Relaxed crystal structures

Ba4OI6 (P63mc), relaxed in r2SCAN+rVV10:
{"group": "P6_3mc", "cell": {"a": 10.88, "c": 8.427}, "sites": [["Ba", "2b", "1/3", "2/3", 0.554], ["Ba", "6c", 0.2041, 0.7959, 0.161], ["O", "2b", "1/3", "2/3", 0.2551], ["I", "6c", 0.1363, 0.8637, 0.5457], ["I", "6c", 0.5321, 0.4679, 0.3574]]}

Ba4OCl6 (P63mc), relaxed in r2SCAN+rVV10:
{"group": "P6_3mc", "cell": {"a": 9.966, "c": 7.492}, "sites": [["Ba", "2b", "1/3", "2/3", 0.587], ["Ba", "6c", 0.1955, 0.8045, 0.1521], ["O", "2b", "1/3", "2/3", 0.2538], ["Cl", "6c", 0.1447, 0.8553, 0.5541], ["Cl", "6c", 0.5284, 0.4716, 0.3671]]}

Tl4BaCl6 (P4/mmm), relaxed in r2SCAN+rVV10:
{"group": "P4/mmm", "cell": {"a": 5.253, "c": 11.49}, "sites": [["Ba", "1a", 0, 0, 0], ["Tl", "2g", 0, 0, 0.3446], ["Tl", "2h", 0.5, 0.5, 0.3128], ["Cl", "4i", 0, 0.5, 0.1588], ["Cl", "2e", 0, 0.5, 0.5]]}

Tl4BaI6 (P4/mmm), relaxed in r2SCAN+rVV10:
{"group": "P4/mmm", "cell": {"a": 5.87, "c": 12.617}, "sites": [["Ba", "1a", 0, 0, 0], ["Tl", "2g", 0, 0, 0.3435], ["Tl", "2h", 0.5, 0.5, 0.32], ["I", "4i", 0, 0.5, 0.1644], ["I", "2e", 0, 0.5, 0.5]]}

Tl4BaI6 (I4/mmm), relaxed in r2SCAN+rVV10:
{"group": "I4/mmm", "cell": {"a": 5.883, "c": 25.242}, "sites": [["Ba", "2a", 0, 0, 0], ["Tl", "4e", 0, 0, 0.176], ["Tl", "4e", 0, 0, 0.3444], ["I", "8g", 0, 0.5, 0.0818], ["I", "4d", 0, 0.5, 0.25]]}

BaIn4I6 (I4/mmm), relaxed in r2SCAN+rVV10:
{"group": "I4/mmm", "cell": {"a": 5.862, "c": 25.379}, "sites": [["Ba", "2a", 0, 0, 0], ["In", "4e", 0, 0, 0.183], ["In", "4e", 0, 0, 0.3517], ["I", "8g", 0, 0.5, 0.0811], ["I", "4d", 0, 0.5, 0.25]]}

Tl2BaIn2I6 (I4/mmm), relaxed in r2SCAN+rVV10:
{"group": "I4/mmm", "cell": {"a": 5.872, "c": 25.303}, "sites": [["Ba", "2a", 0, 0, 0], ["Tl", "4e", 0, 0, 0.1788], ["In", "4e", 0, 0, 0.3482], ["I", "8g", 0, 0.5, 0.0816], ["I", "4d", 0, 0.5, 0.25]]}

Tl3BaInI6 (I4mm), relaxed in r2SCAN+rVV10:
{"group": "I4mm", "cell": {"a": 5.878, "c": 25.274}, "sites": [["Ba", "2a", 0, 0, 0], ["Tl", "2a", 0, 0, 0.1784], ["Tl", "2a", 0, 0, 0.3455], ["Tl", "2a", 0, 0, 0.8234], ["In", "2a", 0, 0, 0.6526], ["I", "4b", 0, 0.5, 0.0827], ["I", "4b", 0, 0.5, 0.9193], ["I", "4b", 0, 0.5, 0.2511]]}

Tl3BaInI6 (I4mm), relaxed in r2SCAN:
{"group": "I4mm", "cell": {"a": 5.957, "c": 25.724}, "sites": [["Ba", "2a", 0, 0, 0], ["Tl", "2a", 0, 0, 0.1815], ["Tl", "2a", 0, 0, 0.3492], ["Tl", "2a", 0, 0, 0.8208], ["In", "2a", 0, 0, 0.6487], ["I", "4b", 0, 0.5, 0.0822], ["I", "4b", 0, 0.5, 0.9203], ["I", "4b", 0, 0.5, 0.2516]]}

Tl4BaI6 (C2/m), relaxed in r2SCAN+rVV10:
{"group": "C2/m", "cell": {"a": 8.428, "b": 15.027, "c": 8.436, "beta": 110.86}, "sites": [["Ba", "2b", 0, 0.5, 0], ["Tl", "4g", 0, 0.1685, 0], ["Tl", "4h", 0, 0.3328, 0.5], ["I", "4i", 0.2538, 0, 0.2494], ["I", "8j", 0.2503, 0.3371, 0.2505]]}

BaSrTa2O7 (Immm), relaxed in r2SCAN+rVV10:
{"group": "Immm", "cell": {"a": 3.987, "b": 7.821, "c": 20.146}, "sites": [["Ba", "4j", 0.5, 0, 0.2381], ["Sr", "2b", 0, 0.5, 0.5], ["Sr", "2c", 0.5, 0.5, 0], ["Ta", "8l", 0, 0.2479, 0.1032], ["O", "4g", 0, 0.2884, 0], ["O", "8l", 0, 0.2538, 0.4074], ["O", "4i", 0, 0, 0.0793], ["O", "4j", 0.5, 0, 0.3866], ["O", "8l", 0, 0.2024, 0.1937]]}

BaCdP2O7 (P-1), relaxed in r2SCAN+rVV10:
{"group": "P-1", "cell": {"a": 5.645, "b": 7, "c": 7.59, "alpha": 101.27, "beta": 89.79, "gamma": 93.13}, "sites": [["Ba", "2i", 0.2347, 0.2645, 0.4349], ["Cd", "2i", 0.2146, 0.1498, 0.9005], ["P", "2i", 0.2774, 0.6643, 0.905], ["P", "2i", 0.2796, 0.7695, 0.3012], ["O", "2i", 0.0848, 0.8093, 0.8908], ["O", "2i", 0.0623, 0.893, 0.3151], ["O", "2i", 0.2304, 0.4652, 0.7899], ["O", "2i", 0.2665, 0.6245, 0.1085], ["O", "2i", 0.2745, 0.6437, 0.442], ["O", "2i", 0.4938, 0.0999, 0.6897], ["O", "2i", 0.4786, 0.2398, 0.1188]]}

BaIn4I6 (C2/m), relaxed in r2SCAN+rVV10:
{"group": "C2/m", "cell": {"a": 8.3, "b": 15.078, "c": 8.361, "beta": 111.11}, "sites": [["Ba", "2b", 0, 0.5, 0], ["In", "4g", 0, 0.1688, 0], ["In", "4h", 0, 0.3355, 0.5], ["I", "4i", 0.2512, 0, 0.2524], ["I", "8j", 0.2507, 0.3359, 0.251]]}

Tl3BaInI6 (Cmc21), relaxed in r2SCAN+rVV10:
{"group": "Cmc2_1", "cell": {"a": 4.835, "b": 15.985, "c": 24.156}, "sites": [["Ba", "4a", 0, 0.8397, 0.25], ["Tl", "4a", 0, 0.0923, 0.1268], ["Tl", "4a", 0, 0.096, 0.3733], ["In", "4a", 0, 0.3533, 0.0384], ["Tl", "4a", 0, 0.3565, 0.4609], ["I", "4a", 0, 0.7401, 0.1029], ["I", "4a", 0, 0.7465, 0.3912], ["I", "4a", 0, -0.002, 0.0008], ["I", "4a", 0, 0.1867, 0.2492], ["I", "4a", 0, 0.4406, 0.1624], ["I", "4a", 0, 0.449, 0.3315]]}

Tl3BaInI6 (R3c), relaxed in r2SCAN+rVV10:
{"group": "R3c", "cell": {"a": 14.14, "c": 16.243}, "sites": [["Ba", "6a", 0, 0, 0], ["In", "6a", 0, 0, 0.2651], ["Tl", "18b", 0.3913, 0.0061, 0.2715], ["I", "18b", 0.1827, 0.0113, 0.1432], ["I", "18b", 0.7667, 0.9499, 0.9108]]}
